Relaxed structures: Fm-3m CsF(100) on Fd-3m Si(100)

4 cells of CsF(100) on 5 of Si(100), with [01-1] along [01-3]; the film is strained by +2.0% and +2.0% in the plane and −0.6% along its normal. The learned potential PET-MAD placed the film on the substrate, for up to three pairs of terminations. DFT then relaxed up to 6 Å on each side of the interface, with the rest of the substrate held and the rest of the film rigid, and the same atoms of each slab alone.

The interface (28 Cs, 28 F, 10 H and 85 Si atoms), relaxed in r2SCAN+rVV10:
151
Lattice="3.8403 7.6806 0 -7.6806 3.8403 0 0 0 57.6" pbc="T T F"
H -1.918 1.659 6.693
H -5.758 5.5 6.693
H -1.918 5.5 6.693
H 1.923 5.5 6.693
H -1.918 9.34 6.693
H -5.766 3.691 7.843
H -1.926 3.691 7.843
H -5.766 7.531 7.843
H -1.926 7.531 7.843
H 1.915 7.531 7.843
Si -1.92 2.223 8.067
Si -5.761 6.063 8.067
Si -1.92 6.063 8.067
Si 1.92 6.063 8.067
Si -1.92 9.904 8.067
Si -0.001 1.895 9.358
Si -3.842 5.736 9.358
Si -0.001 5.736 9.358
Si -3.842 9.576 9.358
Si -0.001 9.576 9.358
Si -3.84 3.818 10.714
Si 0 3.818 10.714
Si -3.84 7.658 10.714
Si 0 7.658 10.714
Si -3.84 11.498 10.714
Si -5.761 3.842 12.07
Si -1.921 3.842 12.07
Si 1.92 3.842 12.07
Si -1.921 7.683 12.07
Si 1.92 7.683 12.07
Si -1.92 1.92 13.425
Si -5.76 5.76 13.425
Si -1.92 5.76 13.425
Si 1.92 5.76 13.425
Si -1.92 9.601 13.425
Si -3.84 1.92 14.783
Si 0 1.92 14.783
Si -3.84 5.76 14.783
Si 0 5.76 14.783
Si -3.84 9.601 14.783
Si 0 0 16.14
Si -3.84 3.84 16.14
Si 0 3.84 16.14
Si -3.84 7.681 16.14
Si 0 7.681 16.14
Si -5.76 3.84 17.498
Si -1.92 3.84 17.498
Si 1.92 3.84 17.498
Si -1.92 7.681 17.498
Si 1.92 7.681 17.498
Si -1.92 1.92 18.856
Si -5.76 5.76 18.856
Si -1.92 5.76 18.856
Si 1.92 5.76 18.856
Si -1.92 9.601 18.856
Si -3.84 1.92 20.214
Si 0 1.92 20.214
Si -3.84 5.76 20.214
Si 0 5.76 20.214
Si -3.84 9.601 20.214
Si 0 0 21.571
Si -3.84 3.84 21.571
Si 0 3.84 21.571
Si -3.84 7.681 21.571
Si 0 7.681 21.571
Si -5.76 3.84 22.929
Si -1.92 3.84 22.929
Si 1.92 3.84 22.929
Si -1.92 7.681 22.929
Si 1.92 7.681 22.929
Si -1.92 1.92 24.287
Si -5.76 5.76 24.287
Si -1.92 5.76 24.287
Si 1.92 5.76 24.287
Si -1.92 9.601 24.287
Si 0.008 5.699 25.64
Si -3.832 5.832 25.632
Si -0.01 9.524 25.627
Si -3.846 9.674 25.634
Si -0.001 1.925 25.705
Si -3.844 3.835 26.86
Si -0.02 7.583 27.02
Si -3.813 7.79 27.003
Si -0.008 0.013 27.1
Si 0.003 3.835 27.105
Si -5.679 3.723 28.362
Si -2.014 3.923 28.359
Si 1.961 3.987 28.446
Si -1.924 7.687 28.407
Si 1.893 7.508 28.466
Si -2.885 1.871 29.049
Si -4.804 5.768 29.035
Si -2.591 5.794 29.683
Si -1.278 9.556 29.717
Si 2.468 5.749 30.009
F 1.223 5.678 31.171
Cs -1.175 4.665 32.898
Cs -4.793 6.581 32.874
Cs 0.736 8.671 32.885
Cs -2.822 10.612 32.914
F -0.115 1.867 33.143
F -3.927 3.806 33.238
F -2.042 7.641 33.273
F -4.975 6.739 35.922
F 0.831 8.545 35.935
Cs -0.149 1.879 35.955
Cs -3.985 3.801 36.032
F -1.049 4.772 35.966
Cs 1.769 5.721 36.044
Cs -2.071 7.638 36.018
F -3.093 10.507 35.969
F -0.15 1.881 38.937
F -3.99 3.801 38.937
Cs -1.11 4.761 38.937
F 1.77 5.721 38.937
Cs -4.95 6.681 38.937
F -2.07 7.641 38.937
Cs 0.81 8.601 38.937
Cs -3.03 10.522 38.937
Cs -0.15 1.881 41.894
Cs -3.99 3.801 41.894
F -1.11 4.761 41.894
Cs 1.77 5.721 41.894
F -4.95 6.681 41.894
Cs -2.07 7.641 41.894
F 0.81 8.601 41.894
F -3.03 10.522 41.894
F -0.15 1.881 44.851
F -3.99 3.801 44.851
Cs -1.11 4.761 44.851
F 1.77 5.721 44.851
Cs -4.95 6.681 44.851
F -2.07 7.641 44.851
Cs 0.81 8.601 44.851
Cs -3.03 10.522 44.851
Cs -0.141 1.889 47.815
Cs -3.982 3.81 47.815
Cs 1.779 5.73 47.815
Cs -2.061 7.65 47.815
F -1.118 4.763 47.87
F -4.958 6.683 47.87
F 0.802 8.603 47.87
F -3.038 10.524 47.87
F -0.155 1.879 50.697
F -3.995 3.799 50.697
F 1.765 5.719 50.697
F -2.075 7.639 50.697
Cs -1.112 4.761 50.793
Cs -4.952 6.682 50.793
Cs 0.808 8.602 50.793
Cs -3.032 10.522 50.793

The strained slab of Fm-3m CsF(100) alone (28 Cs and 28 F atoms), relaxed in r2SCAN+rVV10:
56
Lattice="3.8403 7.6806 0 -7.6806 3.8403 0 0 0 32" pbc="T T F"
Cs -1.126 4.773 7.099
Cs -4.959 6.698 7.084
Cs 0.791 8.615 7.086
Cs -3.046 10.536 7.099
F -0.173 1.894 7.181
F -4.011 3.815 7.187
F 1.75 5.732 7.193
F -2.089 7.658 7.188
F -1.117 4.771 10.02
F -4.962 6.702 10.01
F 0.801 8.62 10.01
F -3.037 10.537 10.025
Cs -0.153 1.899 10.076
Cs -4.001 3.813 10.088
Cs 1.778 5.742 10.087
Cs -2.071 7.639 10.085
F -0.155 1.886 13.06
F -3.995 3.807 13.06
Cs -1.115 4.767 13.06
F 1.765 5.727 13.06
Cs -4.955 6.687 13.06
F -2.075 7.647 13.06
Cs 0.805 8.607 13.06
Cs -3.035 10.527 13.06
Cs -0.155 1.886 16.017
Cs -3.995 3.807 16.017
F -1.115 4.767 16.017
Cs 1.765 5.727 16.017
F -4.955 6.687 16.017
Cs -2.075 7.647 16.017
F 0.805 8.607 16.017
F -3.035 10.527 16.017
F -0.155 1.886 18.974
F -3.995 3.807 18.974
Cs -1.115 4.767 18.974
F 1.765 5.727 18.974
Cs -4.955 6.687 18.974
F -2.075 7.647 18.974
Cs 0.805 8.607 18.974
Cs -3.035 10.527 18.974
Cs -0.146 1.895 21.938
Cs -3.986 3.815 21.938
Cs 1.774 5.735 21.938
Cs -2.066 7.655 21.938
F -1.123 4.769 21.993
F -4.963 6.689 21.993
F 0.797 8.609 21.993
F -3.043 10.529 21.993
F -0.16 1.884 24.821
F -4 3.804 24.821
F 1.76 5.724 24.821
F -2.08 7.645 24.821
Cs -1.117 4.767 24.916
Cs -4.957 6.687 24.916
Cs 0.803 8.607 24.916
Cs -3.037 10.527 24.916
